Relaxed structures: P42/mnm TiO2(100) on Fm-3m HoN(100)

5 cells of TiO2(100) on 6 of HoN(100), with [012] along [01-3]; the film is strained by +3.6% and +0.2% in the plane and −1.9% along its normal. The learned potential PET-MAD placed the film on the substrate, for up to three pairs of terminations. DFT then relaxed up to 6 Å on each side of the interface, with the rest of the substrate held and the rest of the film rigid, and the same atoms of each slab alone.

The interface (60 Ho, 60 N, 80 O and 40 Ti atoms), relaxed in r2SCAN+rVV10:
240
Lattice="3.4255 6.8509 0 -6.8509 6.8509 0 0 0 56" pbc="T T F"
Ho -1.713 5.136 7.032
Ho 1.713 5.136 7.032
Ho -5.138 8.562 7.032
Ho -1.713 8.562 7.032
Ho 1.712 8.562 7.032
Ho -1.713 11.987 7.032
N -0.004 3.423 7.074
N -3.43 6.848 7.074
N -0.004 6.848 7.074
N 3.421 6.848 7.074
N -3.43 10.274 7.074
N -0.004 10.274 7.074
Ho -3.423 3.425 9.427
Ho 0.002 3.425 9.427
N -1.717 5.138 9.409
N 1.709 5.138 9.409
Ho -6.849 6.851 9.427
Ho -3.423 6.851 9.427
Ho 0.002 6.851 9.427
N -5.142 8.563 9.409
N -1.717 8.563 9.409
N 1.709 8.563 9.409
Ho -3.423 10.276 9.427
N -1.717 11.989 9.409
N 0 0 11.896
Ho -1.713 1.713 11.896
N -3.425 3.425 11.896
N 0 3.425 11.896
Ho -5.138 5.138 11.896
Ho -1.713 5.138 11.896
Ho 1.713 5.138 11.896
N -3.425 6.851 11.896
N 0 6.851 11.896
Ho -5.138 8.564 11.896
Ho -1.713 8.564 11.896
N -3.425 10.276 11.896
Ho 0 0 14.318
N -1.713 1.713 14.318
Ho -3.425 3.425 14.318
Ho 0 3.425 14.318
N -5.138 5.138 14.318
N -1.713 5.138 14.318
N 1.713 5.138 14.318
Ho -3.425 6.851 14.318
Ho 0 6.851 14.318
N -5.138 8.564 14.318
N -1.713 8.564 14.318
Ho -3.425 10.276 14.318
N 0 0 16.74
Ho -1.713 1.713 16.74
N -3.425 3.425 16.74
N 0 3.425 16.74
Ho -5.138 5.138 16.74
Ho -1.713 5.138 16.74
Ho 1.713 5.138 16.74
N -3.425 6.851 16.74
N 0 6.851 16.74
Ho -5.138 8.564 16.74
Ho -1.713 8.564 16.74
N -3.425 10.276 16.74
Ho 0 0 19.162
N -1.713 1.713 19.162
Ho -3.425 3.425 19.162
Ho 0 3.425 19.162
N -5.138 5.138 19.162
N -1.713 5.138 19.162
N 1.713 5.138 19.162
Ho -3.425 6.851 19.162
Ho 0 6.851 19.162
N -5.138 8.564 19.162
N -1.713 8.564 19.162
Ho -3.425 10.276 19.162
N 0 0 21.584
Ho -1.713 1.713 21.584
N -3.425 3.425 21.584
N 0 3.425 21.584
Ho -5.138 5.138 21.584
Ho -1.713 5.138 21.584
Ho 1.713 5.138 21.584
N -3.425 6.851 21.584
N 0 6.851 21.584
Ho -5.138 8.564 21.584
Ho -1.713 8.564 21.584
N -3.425 10.276 21.584
Ho 0 0 24.007
N -1.713 1.713 24.007
Ho -3.425 3.425 24.007
Ho 0 3.425 24.007
N -5.138 5.138 24.007
N -1.713 5.138 24.007
N 1.713 5.138 24.007
Ho -3.425 6.851 24.007
Ho 0 6.851 24.007
N -5.138 8.564 24.007
N -1.713 8.564 24.007
Ho -3.425 10.276 24.007
N 0.014 3.416 26.422
Ho -1.694 5.13 26.437
N 0.005 6.847 26.438
Ho -5.136 8.579 26.421
N -3.417 10.278 26.412
N -0.016 10.284 26.443
Ho -1.725 11.969 26.442
Ho 1.7 5.136 26.46
N -3.413 6.843 26.45
N 3.409 6.852 26.465
Ho -1.687 8.567 26.457
Ho 1.697 8.563 26.453
N -1.723 1.782 28.728
N -1.706 5.086 28.69
N -5.069 8.512 28.676
Ho -0.003 0.015 28.818
N 1.696 5.119 28.777
Ho -3.422 6.854 28.759
N -1.676 8.554 28.771
N -1.784 12.036 28.757
Ho 0.004 3.393 28.875
Ho -3.409 3.454 28.896
Ho -3.423 10.262 28.882
Ho -0.008 6.823 28.975
O 0.479 2.387 31.113
O -1.255 6.245 31.239
O -3.359 10.287 31.213
O -3.806 4.571 31.28
O 1.382 7.415 31.293
Ti -2.056 11.37 32.116
Ti -0.936 1.818 32.205
Ti -4.974 10.114 32.232
Ti -2.818 5.878 32.28
Ti -0.167 7.307 32.344
O -4.739 6.218 32.882
O 0.71 9.04 32.999
O -4.17 11.707 33.008
O -2.054 7.605 33.064
O 0.056 3.477 33.171
O -0.256 0.68 33.458
O -4.411 8.898 33.45
O -1.66 10.289 33.506
O -2.288 4.81 33.594
O 0.381 6.166 33.616
Ti 2.247 5.964 34.447
Ti -5.325 7.348 34.41
Ti -0.476 4.562 34.53
Ti -2.606 8.715 34.452
Ti 0.154 10.076 34.511
O -3.605 7.279 35.285
O -0.844 8.66 35.303
O -2.863 12.76 35.269
O -1.559 3.171 35.357
O 1.253 4.575 35.37
O 0.876 1.804 35.75
O -3.93 4.544 35.783
O -1.188 5.921 35.827
O 1.574 7.299 35.781
O -3.241 10.025 35.782
Ti -0.874 1.869 36.705
Ti -2.929 5.979 36.705
Ti -0.189 7.35 36.705
Ti -4.984 10.09 36.705
Ti -2.244 11.46 36.705
O 0.103 3.349 37.594
O -4.693 6.09 37.594
O -1.953 7.46 37.594
O 0.788 8.83 37.594
O -4.008 11.57 37.594
O -0.24 0.61 38.066
O -2.296 4.72 38.066
O 0.445 6.091 38.066
O -4.351 8.831 38.066
O -1.61 10.201 38.066
Ti -0.531 4.61 38.954
Ti 2.209 5.98 38.954
Ti -5.327 7.35 38.954
Ti -2.586 8.72 38.954
Ti 0.154 10.09 38.954
O -1.505 3.13 39.842
O 1.235 4.5 39.842
O -3.561 7.241 39.842
O -0.82 8.611 39.842
O -2.876 12.722 39.842
O -3.904 4.501 40.315
O -1.163 5.872 40.315
O 1.577 7.242 40.315
O -5.959 8.612 40.315
O -3.219 9.982 40.315
Ti -0.874 1.869 41.203
Ti -2.929 5.979 41.203
Ti -0.189 7.35 41.203
Ti -4.984 10.09 41.203
Ti -2.244 11.46 41.203
O 0.103 3.349 42.092
O -4.693 6.09 42.092
O -1.953 7.46 42.092
O 0.788 8.83 42.092
O -4.008 11.57 42.092
O -0.24 0.61 42.565
O -2.296 4.72 42.565
O 0.445 6.091 42.565
O -4.351 8.831 42.565
O -1.61 10.201 42.565
Ti -0.531 4.61 43.453
Ti 2.209 5.98 43.453
Ti -5.327 7.35 43.453
Ti -2.586 8.72 43.453
Ti 0.154 10.09 43.453
O -1.532 3.197 44.351
O 1.208 4.567 44.351
O -3.588 7.307 44.351
O -0.847 8.678 44.351
O -2.902 12.788 44.351
O 0.868 1.816 44.828
O -3.928 4.557 44.828
O -1.187 5.927 44.828
O 1.553 7.297 44.828
O -3.242 10.037 44.828
Ti -0.863 1.823 45.705
Ti -2.918 5.933 45.705
Ti -0.178 7.303 45.705
Ti -4.973 10.044 45.705
Ti -2.233 11.414 45.705
O 0.061 3.437 46.596
O -4.734 6.178 46.596
O -1.994 7.548 46.596
O 0.746 8.918 46.596
O -4.049 11.658 46.596
O -0.326 0.805 47.127
O -2.381 4.916 47.127
O 0.359 6.286 47.127
O -4.437 9.026 47.127
O -1.696 10.396 47.127
Ti -0.487 4.515 47.934
Ti 2.253 5.885 47.934
Ti -5.283 7.255 47.934
Ti -2.543 8.625 47.934
Ti 0.198 9.995 47.934
O -1.641 3.406 48.868
O 1.099 4.776 48.868
O -3.696 7.517 48.868
O -0.956 8.887 48.868
O -3.011 12.997 48.868

The strained slab of P42/mnm TiO2(100) alone (80 O and 40 Ti atoms), relaxed in r2SCAN+rVV10:
120
Lattice="3.4255 6.8509 0 -6.8509 6.8509 0 0 0 30.72" pbc="T T F"
O 0.777 2.01 6.572
O -4.019 4.75 6.572
O -1.278 6.12 6.572
O 1.462 7.491 6.572
O -3.334 10.231 6.572
Ti -0.809 1.752 7.504
Ti -2.864 5.862 7.504
Ti -0.124 7.233 7.504
Ti -4.92 9.973 7.504
Ti -2.179 11.343 7.503
O 0.033 3.501 8.322
O -4.763 6.242 8.322
O -2.022 7.612 8.322
O 0.718 8.982 8.322
O -4.078 11.722 8.322
O -0.265 0.668 8.848
O -2.32 4.778 8.848
O 0.42 6.149 8.848
O -4.375 8.889 8.848
O -1.635 10.259 8.848
Ti -0.494 4.548 9.733
Ti 2.246 5.919 9.732
Ti -5.29 7.288 9.733
Ti -2.55 8.659 9.733
Ti 0.19 10.029 9.733
O -1.511 3.159 10.618
O 1.23 4.53 10.618
O -3.566 7.27 10.617
O -0.826 8.64 10.617
O -2.881 12.751 10.618
O 0.885 1.794 11.091
O -3.91 4.534 11.091
O -1.17 5.904 11.091
O 1.571 7.274 11.091
O -3.225 10.015 11.091
Ti -0.857 1.845 11.988
Ti -2.912 5.956 11.988
Ti -0.172 7.326 11.988
Ti -4.968 10.066 11.988
Ti -2.227 11.437 11.988
O 0.119 3.326 12.877
O -4.676 6.066 12.877
O -1.936 7.436 12.877
O 0.804 8.806 12.877
O -3.991 11.547 12.877
O -0.224 0.586 13.35
O -2.279 4.697 13.35
O 0.461 6.067 13.35
O -4.334 8.807 13.35
O -1.594 10.177 13.35
Ti -0.514 4.586 14.237
Ti 2.226 5.956 14.237
Ti -5.31 7.326 14.237
Ti -2.57 8.697 14.237
Ti 0.171 10.067 14.237
O -1.489 3.107 15.126
O 1.251 4.477 15.126
O -3.544 7.217 15.126
O -0.804 8.587 15.126
O -2.859 12.698 15.126
O -3.887 4.478 15.598
O -1.147 5.848 15.598
O 1.594 7.218 15.598
O -5.942 8.588 15.598
O -3.202 9.959 15.598
Ti -0.857 1.845 16.487
Ti -2.912 5.956 16.487
Ti -0.172 7.326 16.487
Ti -4.968 10.066 16.487
Ti -2.227 11.437 16.487
O 0.119 3.326 17.376
O -4.676 6.066 17.376
O -1.936 7.436 17.376
O 0.804 8.806 17.376
O -3.991 11.547 17.376
O -0.224 0.586 17.849
O -2.279 4.697 17.849
O 0.461 6.067 17.849
O -4.334 8.807 17.849
O -1.594 10.177 17.849
Ti -0.514 4.586 18.736
Ti 2.226 5.956 18.736
Ti -5.31 7.326 18.736
Ti -2.57 8.697 18.736
Ti 0.171 10.067 18.736
O -1.516 3.173 19.634
O 1.225 4.543 19.634
O -3.571 7.284 19.634
O -0.831 8.654 19.634
O -2.886 12.764 19.634
O 0.885 1.793 20.111
O -3.911 4.533 20.111
O -1.17 5.903 20.111
O 1.57 7.273 20.111
O -3.226 10.014 20.111
Ti -0.846 1.799 20.989
Ti -2.901 5.91 20.989
Ti -0.161 7.28 20.989
Ti -4.957 10.02 20.989
Ti -2.216 11.39 20.989
O 0.078 3.414 21.879
O -4.718 6.154 21.879
O -1.977 7.524 21.879
O 0.763 8.894 21.879
O -4.033 11.635 21.879
O -0.309 0.782 22.411
O -2.365 4.892 22.411
O 0.376 6.262 22.411
O -4.42 9.003 22.411
O -1.68 10.373 22.411
Ti -0.471 4.491 23.217
Ti 2.27 5.861 23.217
Ti -5.266 7.231 23.217
Ti -2.526 8.602 23.217
Ti 0.214 9.972 23.217
O -1.624 3.382 24.152
O 1.116 4.753 24.152
O -3.68 7.493 24.152
O -0.939 8.863 24.152
O -2.995 12.974 24.152
